Relaxed point defects in Sr2BiAlS5 (Pnma)

Each is one defect in a periodic cell, named by the atoms that it adds and removes. Nearby atoms may have rearranged, and its site needn't be the most stable one. Unless it was free, the lattice is the bulk crystal's, which may come from another functional.

Mg in place of one Al atom (Al7Bi8MgS40Sr16, charge +1), loosely relaxed in r2SCAN+rVV10:
72
Lattice="0 -8.6341 -8.6632 0 8.6341 -8.6632 11.8426 -8.6341 0" pbc="T T T"
S 8.477 -6.438 -16.342
Al 10.624 -6.503 -15.864
S 5.223 -4.661 -15.773
S 11.031 -8.265 -14.542
S 2.573 -2.086 -14.152
Sr 8.025 -8.533 -13.978
Sr 7.994 -4.335 -14.042
Bi 0.153 -2.083 -13.304
S 5.811 -2.109 -13.321
Bi 11.645 -6.503 -12.623
S 6.088 -6.397 -12.648
Sr 3.847 -4.2 -11.992
S 9.206 -2.113 -12.025
Sr 3.755 -0.048 -11.991
S 9.235 -10.793 -11.915
S 9.329 -6.477 -11.58
Al 7.064 -10.778 -11.494
Al 7.044 -2.095 -11.529
S 0.744 -3.892 -11.399
S 0.638 4.683 -11.45
S 0.694 -0.316 -11.285
S 6.613 -8.994 -10.227
S 6.625 -3.88 -10.237
S 6.66 -0.33 -10.214
Al 1.161 -2.123 -10.067
S 3.24 -6.473 -9.938
Sr 9.776 -0.008 -9.841
S 3.222 2.158 -9.778
Sr 9.755 -12.889 -9.708
Sr 9.627 -4.073 -9.713
S 3.351 -2.162 -9.725
Sr 9.676 -8.779 -9.576
Bi 5.676 -6.442 -9.112
Bi 5.702 2.207 -9.079
S 11.84 -15.158 -9.009
S 11.747 -2.097 -8.445
S 11.795 -10.987 -8.278
Bi 6.075 -10.755 -8.286
Bi 6.139 -2.144 -8.268
S 0.153 1.242 -8.115
Sr 2.036 -8.575 -7.68
Sr 2.055 -4.509 -7.733
S 8.247 -6.413 -7.645
Sr 2.181 4.29 -7.577
S 8.498 -10.74 -7.47
S 8.543 -2.172 -7.459
Sr 2.569 -0.169 -7.534
S 5.112 -8.231 -7.175
S 5.085 -4.67 -7.175
S 5.419 0.433 -7.059
Mg 10.333 -6.239 -6.871
S 11.516 -8.207 -6.211
S 11.037 -13.386 -5.87
Al 4.691 -6.452 -5.877
S 11.438 -4.489 -5.915
Al 4.889 2.201 -5.789
S 2.643 -2.341 -5.473
Sr 7.827 -8.512 -5.407
S 2.532 -6.504 -5.406
S 2.726 2.113 -5.378
Sr 7.862 -4.335 -5.338
Bi 0.184 -2.246 -4.845
S 5.854 -2.133 -4.642
S 5.905 -6.447 -4.056
Bi 0.056 2.331 -4.012
S 9.374 -6.466 -3.488
Sr 3.777 -4.26 -3.304
Sr 3.841 -0.073 -3.305
S 0.7 -0.389 -2.948
S 6.639 -3.926 -1.552
Al 1.126 -2.125 -1.58
S 3.287 -2.155 -1.083

Mg in place of one Al atom (Al15Bi16MgS80Sr32, charge -1), relaxed in r2SCAN+rVV10:
144
Lattice="11.8426 8.6341 -8.6632 11.8426 -8.6341 -8.6632 -11.8426 8.6341 -8.6632" pbc="T T T"
S 11.073 9.015 -23.197
S 14.474 6.478 -22.905
Sr 7.997 8.721 -22.651
Bi 12.046 6.475 -22.104
S 5.939 10.793 -21.383
Sr 15.673 4.409 -20.687
S 9.263 6.474 -20.584
S 12.594 4.721 -20.159
Al 7.094 6.473 -20.15
S 6.654 4.701 -18.864
Al 13.02 6.492 -18.867
S 6.659 8.252 -18.868
S 3.283 2.155 -18.553
S 15.155 2.155 -18.573
S 3.292 10.79 -18.561
S 3.35 6.481 -18.405
Sr 9.736 4.374 -18.307
Sr 9.748 8.549 -18.317
S 11.901 2.157 -17.834
Bi 17.571 2.157 -17.763
Bi 5.741 2.158 -17.727
Bi 5.715 10.792 -17.748
S 11.801 6.49 -17.061
S -0.038 6.483 -17.027
S -0.038 15.104 -17.029
Bi 6.113 6.474 -16.92
Sr 2.074 0.099 -16.378
Sr 13.88 0.098 -16.378
Sr 2.074 4.215 -16.379
Sr 13.881 4.216 -16.381
S 8.352 2.159 -16.278
Sr 2.077 8.721 -16.348
S 8.487 10.795 -16.252
Sr 2.076 12.863 -16.348
S 20.314 2.16 -16.248
S 8.541 6.489 -16.114
Mg 10.663 2.157 -15.884
S 5.134 0.373 -15.807
S 17.002 0.38 -15.821
Al -1.207 2.158 -15.81
S 5.132 3.942 -15.808
S 17.002 3.935 -15.822
S 5.167 9.017 -15.804
Al -1.178 10.793 -15.787
S 5.165 12.569 -15.806
S 11.131 0.296 -14.517
Al 4.726 2.158 -14.526
Al 16.576 2.158 -14.538
S -0.767 3.935 -14.536
S 11.132 4.02 -14.518
S -0.75 9.024 -14.497
S 11.091 9.012 -14.529
Al 4.731 10.794 -14.52
S -0.748 12.564 -14.498
S 14.458 -2.142 -14.227
S 2.63 6.468 -14.242
S 14.457 6.453 -14.229
S 2.555 2.156 -14.085
S 14.408 2.157 -14.101
S 2.566 10.791 -14.074
Sr 8.03 0.109 -14.022
Sr -3.845 4.232 -13.988
Sr 8.03 4.209 -14.023
Sr -3.837 8.726 -13.99
Sr 8.013 8.725 -13.983
Sr -3.837 12.862 -13.991
Bi 12.036 -2.124 -13.397
Bi 12.035 6.44 -13.399
Bi 0.202 6.475 -13.443
S 5.894 -2.154 -13.305
S 17.726 -2.161 -13.301
S 5.894 6.469 -13.306
S 5.94 2.158 -12.716
Bi 11.635 2.159 -12.672
S -5.904 10.794 -12.707
S 5.954 10.794 -12.715
Bi -0.219 2.159 -12.593
Bi -0.206 10.794 -12.5
Sr 15.656 -4.242 -11.997
Sr 3.827 -0.085 -12.032
Sr 15.662 -0.094 -12.027
Sr 3.826 4.399 -12.032
Sr 15.661 4.409 -12.028
Sr 3.831 8.54 -12.026
S 9.271 -2.159 -11.92
S -2.58 6.481 -11.922
S 9.271 6.479 -11.921
S -2.644 2.161 -11.779
S 9.218 2.161 -11.806
S -2.664 10.796 -11.803
Al 7.103 -2.149 -11.492
S 0.746 -0.371 -11.491
S 0.743 4.687 -11.491
Al -4.749 6.477 -11.489
Al 7.103 6.465 -11.493
S 0.753 8.23 -11.499
S 12.594 -3.957 -11.429
S 12.587 -0.377 -11.438
S 12.585 4.694 -11.438
S 6.664 -3.928 -10.209
Al 13.022 -2.165 -10.176
S 6.666 -0.375 -10.206
S -5.183 4.7 -10.205
S 6.668 4.693 -10.206
Al 1.177 6.46 -10.206
Al 13.021 6.483 -10.178
S 6.662 8.245 -10.212
S -5.191 8.252 -10.204
S 3.29 2.156 -9.893
S 3.345 -2.151 -9.759
S 3.344 6.464 -9.76
Sr 9.758 -4.224 -9.653
Sr 9.765 -0.074 -9.667
Sr -2.095 4.405 -9.655
Sr 9.765 4.393 -9.667
S -8.493 6.466 -9.743
Sr 9.757 8.543 -9.655
Sr -2.11 8.58 -9.645
Bi 5.711 2.158 -9.087
S 11.847 -6.477 -8.954
S 0.024 2.159 -8.958
S 11.87 2.159 -8.943
S -0.042 6.464 -8.4
Bi 6.117 -2.158 -8.263
Bi -5.731 6.479 -8.259
Bi 6.117 6.476 -8.264
Sr 2.075 0.077 -7.676
Sr 2.074 4.24 -7.677
S 8.498 2.161 -7.594
S 8.54 -2.158 -7.45
S -3.302 6.469 -7.453
S 8.539 6.48 -7.451
S 5.169 0.382 -7.143
Al -1.186 2.159 -7.142
S 5.167 3.936 -7.145
Al 4.733 2.159 -5.858
S -0.75 3.941 -5.867
S 2.565 2.157 -5.426
Sr -3.829 4.23 -5.322
S 5.883 -2.158 -4.639
Bi -0.201 2.16 -3.92
Sr 3.814 -0.078 -3.336
S -2.629 2.162 -3.109
S 0.752 -0.361 -2.77
